Relaxed structures from a DFT study of an O vacancy near the interface of amorphous HfO2 on amorphous In2O3

They can include metastable forms and reference structures, such as a clean host or a free molecule. Learned potentials proposed many of the starting structures, and made any amorphous part.

A periodic cell (Hf40In52O157), relaxed in r2SCAN:
249
Lattice="11 0 0 0 11 0 0 0 26.2338" pbc="T T T"
O 7.774 3.714 0.023
O 9.537 7.058 0.211
Hf 7.704 8.086 0.207
O 5.829 9.371 0.28
Hf 5.79 5.337 0.385
In 1.898 5.62 0.462
O 4.047 6.297 0.472
In 9.77 0.154 0.603
O 1.036 0.762 0.552
O 10.996 4.561 0.615
O 7.7 0.887 0.722
O 2.69 3.623 1.033
O 2.735 9.67 1.07
In 4.165 8.21 1.211
In 0.751 2.751 1.325
In 5.748 0.268 1.421
O 3.78 1.203 1.616
O 6.756 6.947 1.619
O 8.715 9.351 1.569
In 10.824 8.248 1.84
O 9.895 1.888 1.887
O 1.661 7.193 1.954
In 7.934 2.812 2.073
O 5.559 4.558 2.204
In 2.155 0.054 2.51
O 6.1 1.97 2.645
In 4.193 2.999 2.749
O 0.288 10.039 3.094
O 1.374 1.897 3.244
O 8.226 4.628 3.183
O 1.079 4.956 3.285
O 4.356 7.535 3.273
O 5.853 10.142 3.258
In 7.77 9.116 3.363
In 6.499 5.939 3.504
In 10.111 5.341 3.614
O 9.82 7.478 3.622
In 2.575 6.418 3.675
In 10.28 1.326 3.927
O 8.268 1.929 4.078
O 3.485 4.478 4.291
O 2.796 10.296 4.541
In 6.412 0.907 4.574
O 7.063 7.633 4.574
O 4.321 1.933 4.653
O 10.437 3.348 4.723
In 1.564 3.463 4.662
In 4.63 9.049 4.746
O 8.045 10.4 4.951
In 0.867 9.425 5.084
O 1.904 7.518 5.337
In 8.323 3.563 5.465
O 6.464 5.006 5.458
O 10.815 0.386 5.684
O 9.414 5.491 5.74
In 8.947 7.499 5.708
In 4.841 3.669 5.839
In 3.256 0.765 6.145
O 6.687 2.383 6.185
O 5.23 10.689 6.168
O 1.863 2.529 6.458
O 10.4 8.827 6.523
O 4.64 7.944 6.59
In 9.059 10.522 6.709
In 2.796 6.86 7.133
In 6.057 6.312 7.172
O 4.213 5.199 7.26
O 7.59 7.874 7.252
O 9.485 2.945 7.387
In 10.503 4.829 7.421
In 0.355 1.519 7.516
O 4.222 2.312 7.464
O 1.927 10.838 7.594
O 1.548 5.114 7.828
In 6.022 1.337 7.85
In 5.771 9.312 7.928
O 7.445 10.759 8.116
O 10.172 0.061 8.44
In 2.92 3.628 8.444
O 10.136 6.601 8.45
O 7.323 5.133 8.604
In 0.34 9.186 8.646
O 1.812 7.716 8.733
O 4.71 10.92 8.993
O 5.889 7.589 9.133
In 8.249 7.16 9.17
O 1.521 2.161 9.333
In 8.598 3.344 9.344
In 2.653 0.309 9.585
O 6.587 2.367 9.606
O 10.499 4.252 9.645
In 0.829 6.057 9.738
O 9.526 8.863 9.766
In 8.615 10.782 10.022
O 3.982 4.232 10.12
In 5.994 4.49 10.146
O 1.307 9.996 10.48
O 9.331 1.774 10.666
In 5.574 0.766 10.845
O 6.652 9.954 10.861
In 0.332 2.886 11.025
O 7.87 7.3 11.247
In 5.645 7.973 11.201
O 3.597 1.065 11.328
O 7.832 4.25 11.261
O 3.535 7.405 11.3
O 1.598 4.753 11.431
O 0.427 7.151 11.469
O 5.708 5.85 11.749
In 3.62 5.389 11.947
In 9.652 8.263 11.861
In 1.966 8.605 11.881
O 8.997 10.293 12.104
In 8.241 2.584 12.425
O 6.696 1.184 12.5
O 0.962 1.634 12.723
O 10.213 3.697 12.779
In 7.651 5.814 12.762
In 3.058 2.175 12.993
In 0.205 5.526 12.967
O 4.388 3.704 13.114
O 5.79 8.674 13.219
In 7.159 10.249 13.235
In 10.512 0.046 13.262
O 0.162 9.069 13.315
O 9.472 6.775 13.435
O 3.083 9.092 13.571
O 9.261 1.604 14.006
O 7.171 3.543 14.138
O 1.527 4.028 14.204
O 3.959 6.091 14.177
O 3.639 1.026 14.607
Hf 0.103 2.692 14.587
O 6.688 6.057 14.589
O 0.766 6.503 14.746
Hf 4.488 8.109 14.73
O 8.674 9.262 14.719
Hf 5.348 4.364 14.799
In 2.217 10.46 14.839
O 6.875 0.39 15.146
O 0.478 0.585 15.112
Hf 10.415 8.067 15.138
Hf 2.392 5.545 15.526
Hf 7.912 2.253 15.588
O 9.663 3.697 15.611
O 1.169 8.876 15.736
O 3.548 3.884 15.923
O 6.107 8.446 15.889
O 3.828 9.788 16.101
Hf 4.906 0.647 16.197
O 5.872 2.645 16.237
O 9.225 6.579 16.285
O 3.303 7.211 16.342
Hf 7.126 6.876 16.441
Hf 8.066 10.124 16.487
O 9.108 0.894 16.582
O 0.861 2.477 16.589
O 5.666 5.394 16.706
O 10.049 9.481 16.916
Hf 9.384 4.776 17.272
Hf 0.053 0.785 17.39
O 8.018 3.276 17.439
O 1.694 5.084 17.369
Hf 2.247 8.562 17.386
O 6.233 10.757 17.482
O 3.645 1.21 17.628
Hf 2.539 3.155 17.643
O 7.846 8.415 17.751
O 1.507 10.46 17.875
Hf 6.215 4.017 17.986
O 0.629 7.521 18.123
O 7.629 5.646 18.231
O 4.37 3.484 18.548
O 10.577 4.472 18.792
Hf 9.892 8.65 18.794
O 8.458 10.421 18.83
O 1.474 1.709 18.948
O 10.06 1.576 19.048
Hf 6.558 9.704 19.121
O 3.153 9.083 19.194
O 5.831 7.863 19.339
Hf 2.904 0.19 19.363
Hf 1.181 5.849 19.357
O 2.106 3.922 19.641
O 3.121 6.298 19.55
O 9.045 7.211 19.894
O 4.95 10.75 19.906
Hf 0.216 2.95 20.133
O 6.127 4.467 20.073
Hf 7.138 6.41 20.19
O 10.484 9.911 20.242
Hf 8.931 0.611 20.445
Hf 4.078 3.69 20.522
Hf 4.017 7.697 20.472
O 7.197 1.807 20.608
O 0.499 7.421 20.639
O 3.652 1.727 20.784
O 7.17 10.25 21.071
O 0.257 4.908 21.193
O 1.909 10.78 21.205
O 8.415 5.139 21.271
O 9.569 2.501 21.363
Hf 5.609 0.79 21.531
O 5.467 6.658 21.453
Hf 0.84 9.107 21.7
Hf 7.436 3.503 21.837
Hf 9.892 6.528 21.824
O 1.066 2.484 22.013
O 3.173 4.708 21.995
O 7.792 7.589 21.998
O 2.786 8.101 22.007
O 5.36 2.857 22.155
O 9.323 0.129 22.395
O 10.014 8.522 22.619
O 4.252 10.926 22.729
Hf 2.456 1.07 22.824
Hf 8.05 9.552 22.885
Hf 1.301 4.438 23.022
O 6.435 4.797 23.184
O 0.694 6.465 23.165
Hf 10.212 1.812 23.309
Hf 6.421 6.821 23.337
O 6.783 0.338 23.547
O 8.195 2.797 23.532
Hf 4.429 4.388 23.631
O 6.144 8.852 23.609
O 0.798 0.611 23.841
O 2.995 2.808 23.833
O 1.165 9.044 23.789
O 9.282 6.244 23.878
O 4.498 6.446 23.856
Hf 2.609 7.311 23.951
O 10.775 3.662 24.1
O 2.492 5.206 24.529
Hf 5.02 10.297 24.526
Hf 10.482 7.856 24.648
O 3.137 0.42 24.85
O 8.586 8.98 24.785
O 3.523 8.88 24.938
O 9.331 1.145 25.038
Hf 7.398 1.782 25.1
O 6.862 6.563 25.348
O 5.027 3.817 25.5
In 9.447 4.831 25.45
Hf 1.75 10.107 25.524
O 5.476 1.07 25.613
O 1.28 7.325 25.568
In 3.581 2.206 25.9
O 10.873 9.439 26.203

A periodic cell (Hf40In52O157), relaxed in r2SCAN:
249
Lattice="11 0 0 0 11 0 0 0 26.2338" pbc="T T T"
O 9.517 7.134 0.222
Hf 7.709 8.143 0.177
O 5.85 9.476 0.228
O 0.007 4.56 0.432
Hf 5.602 5.459 0.352
In 1.82 5.678 0.467
In 9.848 0.256 0.642
O 1.069 0.824 0.595
O 3.901 6.419 0.564
O 7.75 0.92 0.743
O 2.738 3.655 1.021
O 2.76 9.623 1.107
In 5.779 0.336 1.388
In 0.786 2.888 1.435
In 4.344 8.295 1.365
O 3.801 1.219 1.622
O 6.488 7.211 1.649
O 8.683 9.394 1.563
In 10.711 8.331 1.838
O 9.904 2.02 1.927
In 7.933 2.936 2.022
O 5.615 4.605 2.145
O 1.376 7.117 2.066
In 2.134 0.086 2.47
O 6.144 2.013 2.642
In 4.234 3.024 2.707
O 8.32 4.849 2.849
O 1.017 4.679 2.98
O 0.206 10.15 3.024
O 5.766 10.16 3.213
O 1.365 1.881 3.34
In 7.681 9.169 3.322
O 4.104 7.575 3.379
In 6.596 5.954 3.456
In 10.163 5.422 3.567
In 2.442 6.305 3.646
O 9.722 7.553 3.627
In 10.249 1.569 3.974
O 8.258 2.209 4.135
O 3.528 4.443 4.196
In 6.418 0.983 4.566
O 6.914 7.714 4.553
O 2.707 10.257 4.593
O 4.362 1.912 4.658
In 1.639 3.532 4.677
In 4.638 9.04 4.778
O 10.527 3.551 4.926
O 8.024 10.525 4.87
In 0.683 9.732 5.039
O 6.445 4.996 5.416
O 1.44 6.099 5.509
O 9.227 5.579 5.597
O 10.68 0.546 5.71
In 8.282 3.644 5.677
In 8.866 7.586 5.658
In 4.836 3.642 5.841
In 3.236 0.752 6.162
O 5.191 10.633 6.186
O 6.693 2.364 6.27
O 1.877 2.514 6.451
O 10.359 8.903 6.455
O 4.483 7.869 6.582
In 8.97 10.579 6.707
In 10.781 4.993 6.907
In 2.722 6.667 7.118
In 6 6.314 7.176
O 7.524 7.895 7.216
O 4.228 5.108 7.28
O 9.611 3.156 7.448
O 4.212 2.263 7.476
In 0.325 1.618 7.563
O 1.864 10.87 7.627
In 6.011 1.343 7.938
In 5.679 9.31 7.939
O 1.558 4.976 8.048
O 7.397 10.738 8.126
O 10.085 6.444 8.26
O 10.124 0.119 8.414
In 2.968 3.555 8.545
O 7.29 5.132 8.596
O 1.705 7.674 8.605
In 0.388 9.276 8.591
O 4.675 10.922 9.042
In 8.285 7.14 9.084
O 5.846 7.587 9.098
O 1.491 2.158 9.379
In 8.703 3.502 9.37
In 2.64 0.332 9.639
O 6.605 2.365 9.661
In 0.694 6.033 9.684
O 9.562 8.844 9.677
O 10.448 4.372 10.025
In 8.617 10.797 10.013
O 4.023 4.2 10.174
In 6.021 4.465 10.181
O 1.323 9.969 10.465
O 9.329 1.803 10.649
In 5.555 0.79 10.911
O 6.646 9.971 10.858
In 0.346 2.867 11.112
O 7.906 7.294 11.165
In 5.658 7.985 11.171
O 7.825 4.257 11.31
O 3.556 7.416 11.263
O 3.578 1.135 11.368
O 0.45 7.13 11.429
O 1.668 4.71 11.539
O 5.725 5.883 11.735
In 9.685 8.254 11.796
In 1.981 8.58 11.874
In 3.646 5.405 11.964
O 9.026 10.267 12.063
In 8.268 2.577 12.439
O 6.734 1.164 12.528
In 7.658 5.859 12.74
O 0.947 1.575 12.755
O 10.222 3.673 12.89
In 0.21 5.503 12.928
In 3.021 2.256 13.063
O 4.46 3.697 13.12
O 5.829 8.641 13.206
In 7.189 10.226 13.23
O 0.195 9.034 13.29
In 10.486 10.988 13.322
O 9.489 6.789 13.398
O 3.117 9.074 13.557
O 9.263 1.56 14.024
O 7.201 3.495 14.174
O 1.609 3.913 14.225
O 3.972 6.083 14.167
O 3.645 1.019 14.613
Hf 0.116 2.653 14.611
O 6.713 6.028 14.583
O 0.773 6.428 14.73
Hf 4.515 8.091 14.722
O 8.729 9.284 14.682
Hf 5.396 4.328 14.805
In 2.239 10.437 14.823
O 0.492 0.543 15.146
Hf 10.437 8.027 15.118
O 6.888 0.354 15.155
Hf 2.423 5.508 15.519
Hf 7.931 2.212 15.614
O 9.681 3.644 15.654
O 1.194 8.829 15.713
O 3.591 3.864 15.935
O 6.158 8.429 15.862
O 3.85 9.759 16.09
Hf 4.923 0.628 16.193
O 5.895 2.611 16.26
O 9.233 6.544 16.267
O 3.334 7.181 16.337
Hf 7.147 6.844 16.444
Hf 8.079 10.082 16.482
O 9.131 0.841 16.595
O 0.889 2.452 16.609
O 5.696 5.369 16.712
O 10.052 9.394 16.894
Hf 9.396 4.749 17.286
Hf 0.083 0.764 17.395
O 1.729 5.064 17.369
Hf 2.272 8.535 17.375
O 8.036 3.242 17.472
O 6.245 10.725 17.483
O 3.663 1.182 17.63
Hf 2.568 3.131 17.646
O 7.846 8.378 17.761
O 1.525 10.427 17.868
Hf 6.237 3.994 18
O 0.66 7.495 18.127
O 7.651 5.624 18.243
O 4.395 3.456 18.557
O 10.605 4.46 18.794
Hf 9.915 8.624 18.793
O 8.48 10.388 18.819
O 10.078 1.565 19.037
O 1.495 1.679 18.958
Hf 6.573 9.678 19.117
O 3.162 9.045 19.199
Hf 2.922 0.162 19.363
Hf 1.207 5.833 19.361
O 5.84 7.837 19.358
O 2.126 3.899 19.639
O 3.154 6.259 19.574
O 9.07 7.186 19.894
O 4.96 10.718 19.907
Hf 0.238 2.932 20.128
O 6.138 4.467 20.082
Hf 7.152 6.401 20.2
O 10.509 9.898 20.229
Hf 8.942 0.603 20.424
Hf 4.088 3.683 20.524
Hf 4.035 7.671 20.491
O 7.205 1.799 20.588
O 0.523 7.41 20.648
O 3.676 1.712 20.773
O 7.183 10.244 21.053
O 0.285 4.91 21.19
O 1.932 10.763 21.208
O 9.586 2.488 21.339
O 8.428 5.133 21.288
Hf 5.617 0.781 21.521
O 5.487 6.645 21.499
Hf 0.855 9.102 21.701
Hf 7.448 3.488 21.825
Hf 9.906 6.527 21.825
O 1.092 2.473 22
O 3.193 4.72 21.999
O 7.802 7.595 21.979
O 2.8 8.069 22.026
O 5.371 2.855 22.15
O 9.335 0.119 22.369
O 10.021 8.525 22.619
O 4.26 10.933 22.726
Hf 2.47 1.064 22.825
Hf 8.046 9.555 22.864
Hf 1.313 4.443 23.019
O 6.464 4.773 23.207
O 0.655 6.46 23.211
Hf 10.235 1.79 23.286
Hf 6.49 6.796 23.362
O 6.791 0.313 23.52
O 8.212 2.757 23.497
Hf 4.448 4.386 23.624
O 6.161 8.825 23.625
O 0.819 0.605 23.835
O 3.002 2.813 23.831
O 1.175 9.046 23.785
O 9.211 6.283 23.876
O 10.75 3.663 24.013
O 4.559 6.429 23.951
Hf 2.64 7.318 23.973
O 2.491 5.23 24.525
Hf 5.044 10.309 24.522
Hf 10.482 7.881 24.651
O 8.582 9.003 24.774
O 3.15 0.413 24.874
O 3.544 8.9 24.904
O 9.373 1.13 25.026
Hf 7.445 1.776 25.096
In 9.416 4.787 25.353
O 6.877 6.551 25.415
O 4.977 3.882 25.526
Hf 1.789 10.065 25.544
O 5.497 1.131 25.587
O 1.301 7.409 25.587
In 3.554 2.216 25.893
O 7.826 3.631 26.162
O 10.875 9.502 26.196

A periodic cell (Hf40In52O157, charge +2), relaxed in r2SCAN:
249
Lattice="11 0 0 0 11 0 0 0 26.2338" pbc="T T T"
O 10.899 9.45 0.003
O 7.78 3.749 0.062
O 9.553 7.075 0.238
Hf 7.723 8.109 0.202
O 5.859 9.397 0.304
Hf 5.805 5.34 0.392
In 1.914 5.644 0.471
O 4.061 6.311 0.535
In 9.778 0.155 0.596
O 1.067 0.757 0.578
O 7.708 0.908 0.741
O 0.003 4.58 0.671
O 2.698 3.641 1.06
O 2.787 9.663 1.104
In 4.244 8.226 1.248
In 0.764 2.745 1.303
In 5.755 0.29 1.427
O 3.793 1.223 1.628
O 8.741 9.363 1.59
O 6.76 7.013 1.67
O 9.915 1.888 1.886
In 10.818 8.259 1.858
O 1.639 7.197 1.984
In 7.948 2.805 2.071
O 5.585 4.573 2.223
In 2.176 0.062 2.513
O 6.108 1.982 2.676
In 4.199 3.027 2.738
O 0.323 10.036 3.132
O 1.386 1.908 3.248
O 8.23 4.613 3.234
O 4.374 7.572 3.338
In 7.746 9.075 3.341
O 5.855 10.138 3.262
O 1.089 5.017 3.385
In 6.507 5.955 3.519
In 10.115 5.342 3.619
O 9.799 7.47 3.642
In 2.593 6.463 3.692
In 10.309 1.324 3.912
O 8.298 1.904 4.077
O 3.497 4.525 4.289
In 6.436 0.902 4.559
O 4.274 1.992 4.638
O 7.067 7.635 4.622
O 2.82 10.317 4.562
O 10.452 3.347 4.723
In 1.588 3.469 4.663
In 4.667 9.083 4.817
O 8.081 10.363 4.917
In 0.913 9.453 5.116
In 8.344 3.562 5.438
O 1.971 7.564 5.378
O 6.469 5.038 5.47
O 10.827 0.392 5.678
In 8.95 7.496 5.721
In 4.851 3.702 5.816
O 9.424 5.486 5.769
In 3.281 0.798 6.136
O 6.692 2.416 6.144
O 5.264 10.779 6.118
O 1.85 2.56 6.477
O 10.422 8.817 6.508
O 4.688 8.03 6.683
In 9.081 10.521 6.669
O 4.217 5.233 7.234
In 6.069 6.33 7.176
In 2.848 6.894 7.169
O 7.63 7.865 7.311
O 4.238 2.356 7.431
O 9.507 2.913 7.374
In 10.508 4.809 7.44
In 0.362 1.494 7.509
O 1.937 10.85 7.538
In 6.015 1.323 7.776
O 1.556 5.12 7.829
O 7.48 10.798 8.037
In 5.872 9.286 8.164
O 10.191 0.009 8.421
In 2.907 3.617 8.423
O 10.181 6.602 8.453
O 7.356 5.069 8.578
O 1.831 7.711 8.749
In 0.299 9.11 8.652
O 4.657 10.941 8.891
O 5.868 7.405 9.138
In 8.279 7.068 9.193
O 1.514 2.142 9.319
In 8.591 3.286 9.325
In 2.621 0.276 9.553
O 6.582 2.311 9.561
O 10.486 4.227 9.623
In 0.857 6.029 9.75
O 9.513 8.82 9.774
In 8.619 10.74 9.991
O 3.979 4.217 10.087
In 5.993 4.456 10.119
O 6.594 9.813 10.43
O 1.299 9.953 10.448
O 9.329 1.719 10.638
In 5.575 0.653 10.765
In 0.32 2.873 11.023
O 7.82 4.174 11.226
O 7.874 7.22 11.249
In 5.662 7.874 11.205
O 3.613 0.989 11.282
O 3.532 7.365 11.306
O 1.593 4.726 11.408
O 0.424 7.127 11.464
O 5.714 5.773 11.762
In 3.616 5.347 11.949
In 9.636 8.223 11.876
In 1.961 8.582 11.883
O 8.924 10.236 12.091
O 6.718 1.021 12.401
In 8.207 2.506 12.396
O 0.967 1.618 12.697
O 10.193 3.677 12.748
In 7.677 5.713 12.771
In 3.079 2.098 12.949
In 0.202 5.503 12.978
O 4.353 3.667 13.106
O 5.78 8.714 13.146
In 10.473 0.015 13.261
O 0.15 9.058 13.293
O 9.467 6.743 13.437
In 7.188 10.211 13.383
O 3.073 9.097 13.56
O 9.246 1.582 13.984
O 7.149 3.498 14.074
O 1.487 4.052 14.206
O 3.969 6.081 14.168
O 3.652 1.012 14.597
Hf 0.098 2.68 14.577
O 6.716 6.017 14.584
O 0.78 6.527 14.727
Hf 4.473 8.113 14.718
O 8.706 9.289 14.746
Hf 5.333 4.354 14.792
In 2.215 10.465 14.845
O 0.472 0.582 15.087
O 6.884 0.41 15.164
Hf 10.431 8.062 15.156
Hf 2.39 5.548 15.526
Hf 7.916 2.276 15.59
O 9.649 3.697 15.59
O 1.168 8.885 15.74
O 6.127 8.449 15.814
O 3.54 3.886 15.912
O 3.837 9.788 16.092
Hf 4.904 0.652 16.21
O 5.877 2.664 16.223
O 9.236 6.588 16.284
O 3.305 7.228 16.316
Hf 7.133 6.883 16.427
Hf 8.087 10.15 16.535
O 9.116 0.922 16.586
O 0.859 2.475 16.576
O 5.662 5.409 16.692
O 10.064 9.508 16.95
Hf 9.388 4.78 17.271
Hf 0.057 0.791 17.405
O 8.015 3.292 17.436
O 1.695 5.095 17.369
Hf 2.257 8.572 17.394
O 6.233 10.754 17.487
O 3.648 1.224 17.628
Hf 2.535 3.162 17.646
O 7.837 8.423 17.744
O 1.53 10.471 17.867
Hf 6.21 4.039 17.983
O 0.64 7.531 18.126
O 7.632 5.66 18.224
O 4.364 3.507 18.544
O 10.577 4.481 18.795
Hf 9.912 8.656 18.821
O 8.456 10.429 18.842
O 1.473 1.718 18.946
O 10.063 1.583 19.06
Hf 6.557 9.711 19.139
O 3.157 9.086 19.204
Hf 2.905 0.199 19.371
Hf 1.181 5.858 19.366
O 5.832 7.871 19.354
O 2.101 3.93 19.647
O 3.126 6.292 19.565
O 9.044 7.22 19.904
O 4.951 10.769 19.902
Hf 0.216 2.962 20.144
O 6.127 4.485 20.07
Hf 7.142 6.419 20.193
O 10.495 9.928 20.255
Hf 8.93 0.627 20.459
Hf 4.075 3.718 20.522
Hf 4.02 7.697 20.484
O 7.201 1.823 20.623
O 0.496 7.439 20.641
O 3.661 1.746 20.782
O 7.166 10.266 21.089
O 0.257 4.923 21.205
O 1.921 10.792 21.217
O 8.411 5.157 21.29
O 9.572 2.516 21.376
Hf 5.598 0.817 21.52
O 5.476 6.666 21.473
Hf 0.85 9.12 21.714
Hf 9.893 6.545 21.836
Hf 7.44 3.517 21.854
O 1.069 2.5 22.031
O 3.173 4.722 22.014
O 7.801 7.606 22.013
O 2.792 8.109 22.019
O 5.36 2.883 22.159
O 9.329 0.146 22.407
O 10.025 8.536 22.636
O 4.27 10.949 22.744
Hf 2.457 1.081 22.84
Hf 8.059 9.565 22.898
Hf 1.304 4.455 23.037
O 6.446 4.803 23.22
O 0.699 6.483 23.183
Hf 10.225 1.827 23.317
Hf 6.434 6.827 23.348
O 6.806 0.345 23.585
O 8.205 2.816 23.551
Hf 4.436 4.397 23.64
O 6.17 8.857 23.649
O 1.181 9.058 23.806
O 0.804 0.623 23.854
O 3.005 2.816 23.855
O 9.289 6.264 23.905
O 4.512 6.453 23.883
Hf 2.626 7.323 23.96
O 10.789 3.674 24.135
Hf 5.034 10.313 24.533
O 2.496 5.22 24.552
Hf 10.501 7.87 24.66
O 8.62 9.013 24.81
O 3.143 0.422 24.869
O 3.547 8.887 24.951
O 9.344 1.164 25.055
Hf 7.408 1.781 25.095
O 6.87 6.581 25.381
O 5.022 3.838 25.528
In 9.462 4.842 25.471
Hf 1.785 10.087 25.548
O 5.48 1.09 25.631
O 1.303 7.353 25.589
In 3.587 2.215 25.904

A periodic cell (Hf40In52O157, charge +2), relaxed in r2SCAN:
249
Lattice="11 0 0 0 11 0 0 0 26.2338" pbc="T T T"
O 7.772 3.744 0.067
O 9.553 7.067 0.236
Hf 7.715 8.089 0.203
O 5.849 9.375 0.315
Hf 5.821 5.318 0.392
In 1.911 5.62 0.453
O 4.065 6.276 0.52
In 9.768 0.145 0.6
O 1.052 0.757 0.571
O 7.702 0.897 0.744
O 10.994 4.57 0.67
O 2.693 3.623 1.056
O 2.752 9.665 1.094
In 4.183 8.207 1.183
In 0.755 2.739 1.305
In 5.749 0.272 1.429
O 3.788 1.209 1.631
O 8.726 9.35 1.596
O 6.786 6.955 1.653
In 10.82 8.239 1.84
O 9.909 1.876 1.895
O 1.649 7.181 1.962
In 7.941 2.786 2.074
O 5.58 4.547 2.225
In 2.157 0.059 2.504
O 6.107 1.96 2.683
In 4.201 3.002 2.746
O 0.304 10.031 3.117
O 1.384 1.9 3.249
O 8.238 4.588 3.234
O 4.358 7.563 3.286
In 7.73 9.084 3.345
O 5.84 10.141 3.281
O 1.094 4.99 3.365
In 6.522 5.923 3.509
In 10.121 5.325 3.614
O 9.844 7.455 3.643
In 2.597 6.435 3.665
In 10.306 1.316 3.919
O 8.291 1.887 4.092
O 3.498 4.491 4.293
In 6.426 0.889 4.579
O 7.088 7.605 4.589
O 2.793 10.315 4.563
O 4.299 1.951 4.659
O 10.451 3.335 4.728
In 1.581 3.457 4.665
In 4.608 9.064 4.762
O 8.049 10.346 4.949
In 0.883 9.427 5.089
O 1.962 7.546 5.342
In 8.341 3.548 5.447
O 6.471 5.012 5.471
O 10.818 0.382 5.685
In 8.962 7.487 5.701
In 4.852 3.681 5.829
O 9.425 5.477 5.757
In 3.266 0.782 6.151
O 6.691 2.387 6.169
O 5.236 10.708 6.161
O 1.854 2.542 6.472
O 10.419 8.815 6.509
O 4.66 7.973 6.604
In 9.069 10.51 6.691
In 2.822 6.869 7.14
O 4.218 5.221 7.238
In 6.069 6.325 7.172
O 7.622 7.869 7.26
O 9.489 2.934 7.384
In 10.497 4.823 7.441
In 0.355 1.504 7.513
O 4.229 2.339 7.45
O 1.936 10.85 7.574
In 6.019 1.343 7.832
O 1.549 5.117 7.813
In 5.798 9.322 7.972
O 7.454 10.777 8.07
O 10.175 0.038 8.424
In 2.908 3.626 8.436
O 10.158 6.607 8.452
O 7.328 5.12 8.593
O 1.82 7.713 8.717
In 0.325 9.155 8.655
O 4.692 10.937 8.949
O 5.878 7.554 9.107
In 8.263 7.138 9.173
O 1.513 2.156 9.318
In 8.594 3.331 9.345
In 2.644 0.304 9.577
O 6.585 2.355 9.586
O 10.499 4.242 9.626
In 0.848 6.049 9.742
O 9.522 8.855 9.761
In 8.608 10.769 10.015
O 3.976 4.252 10.088
In 5.99 4.479 10.142
O 1.319 9.97 10.45
O 9.325 1.758 10.64
O 6.644 9.922 10.693
In 5.572 0.726 10.829
In 0.327 2.881 11.028
O 7.825 4.227 11.241
O 7.872 7.277 11.233
In 5.652 7.955 11.186
O 3.603 1.071 11.297
O 3.53 7.402 11.281
O 1.597 4.75 11.406
O 0.424 7.148 11.456
O 5.709 5.84 11.733
In 9.645 8.254 11.868
In 1.961 8.599 11.894
In 3.62 5.39 11.951
O 8.975 10.278 12.094
In 8.235 2.566 12.419
O 6.716 1.129 12.461
O 0.963 1.626 12.705
O 10.207 3.693 12.753
In 7.652 5.789 12.763
In 3.058 2.165 12.987
In 0.202 5.521 12.969
O 4.384 3.699 13.092
O 5.792 8.702 13.174
In 10.484 0.023 13.294
O 0.168 9.063 13.295
In 7.179 10.242 13.298
O 9.466 6.765 13.425
O 3.092 9.103 13.562
O 9.262 1.605 13.998
O 7.169 3.534 14.11
O 1.52 4.037 14.185
O 3.956 6.095 14.157
O 3.652 1.027 14.596
Hf 0.106 2.691 14.585
O 6.682 6.055 14.577
O 0.769 6.511 14.734
Hf 4.495 8.118 14.723
O 8.711 9.302 14.71
Hf 5.345 4.362 14.795
In 2.228 10.467 14.844
O 6.886 0.403 15.15
O 0.487 0.59 15.103
Hf 10.425 8.069 15.151
Hf 2.395 5.553 15.523
Hf 7.919 2.267 15.592
O 9.663 3.704 15.598
O 1.175 8.882 15.73
O 6.141 8.464 15.839
O 3.547 3.89 15.908
O 3.845 9.79 16.091
Hf 4.913 0.655 16.203
O 5.88 2.658 16.228
O 9.225 6.586 16.275
O 3.314 7.224 16.323
Hf 7.131 6.883 16.436
Hf 8.076 10.134 16.504
O 9.117 0.904 16.583
O 0.863 2.485 16.581
O 5.67 5.401 16.695
O 10.051 9.473 16.922
Hf 9.39 4.782 17.272
Hf 0.06 0.799 17.401
O 8.024 3.286 17.438
O 1.703 5.095 17.368
Hf 2.254 8.567 17.387
O 6.241 10.762 17.483
O 3.647 1.22 17.624
Hf 2.542 3.162 17.644
O 7.837 8.419 17.751
O 1.517 10.467 17.866
Hf 6.218 4.029 17.985
O 0.639 7.526 18.123
O 7.634 5.655 18.228
O 4.37 3.501 18.544
O 10.582 4.479 18.794
Hf 9.902 8.654 18.808
O 8.465 10.422 18.838
O 1.473 1.717 18.944
O 10.062 1.583 19.059
Hf 6.563 9.71 19.129
O 3.153 9.084 19.198
Hf 2.904 0.196 19.362
Hf 1.186 5.855 19.362
O 5.834 7.87 19.352
O 2.105 3.926 19.646
O 3.131 6.288 19.567
O 9.049 7.216 19.902
O 4.951 10.764 19.896
Hf 0.216 2.958 20.141
O 6.131 4.478 20.072
Hf 7.143 6.415 20.191
O 10.494 9.919 20.251
Hf 8.934 0.618 20.456
Hf 4.077 3.713 20.52
Hf 4.021 7.699 20.477
O 7.202 1.816 20.621
O 0.502 7.428 20.642
O 3.66 1.74 20.78
O 7.167 10.26 21.085
O 0.257 4.914 21.204
O 1.92 10.787 21.213
O 8.413 5.15 21.287
O 9.572 2.508 21.378
Hf 5.597 0.811 21.511
O 5.473 6.66 21.466
Hf 0.847 9.114 21.705
Hf 7.441 3.511 21.85
Hf 9.895 6.536 21.83
O 1.067 2.49 22.029
O 3.172 4.713 22.013
O 7.799 7.598 22.012
O 2.794 8.108 22.017
O 5.36 2.875 22.157
O 9.329 0.137 22.408
O 10.024 8.527 22.632
O 4.271 10.942 22.741
Hf 2.458 1.074 22.832
Hf 8.059 9.556 22.895
Hf 1.303 4.444 23.032
O 6.443 4.798 23.213
O 0.702 6.474 23.177
Hf 10.223 1.818 23.317
Hf 6.425 6.822 23.34
O 6.806 0.337 23.589
O 8.202 2.81 23.553
Hf 4.436 4.388 23.638
O 6.163 8.852 23.643
O 1.178 9.049 23.801
O 0.806 0.614 23.857
O 3.004 2.807 23.851
O 9.293 6.251 23.903
O 4.503 6.447 23.873
Hf 2.619 7.314 23.953
O 10.789 3.663 24.135
O 2.494 5.208 24.547
Hf 5.031 10.306 24.528
Hf 10.495 7.858 24.654
O 8.611 8.995 24.807
O 3.144 0.414 24.864
O 3.541 8.873 24.967
O 9.341 1.157 25.058
Hf 7.404 1.769 25.092
O 6.863 6.571 25.368
O 5.03 3.817 25.52
In 9.458 4.829 25.465
Hf 1.766 10.097 25.531
O 5.478 1.072 25.636
O 1.294 7.336 25.582
In 3.587 2.207 25.901
O 10.888 9.443 26.231
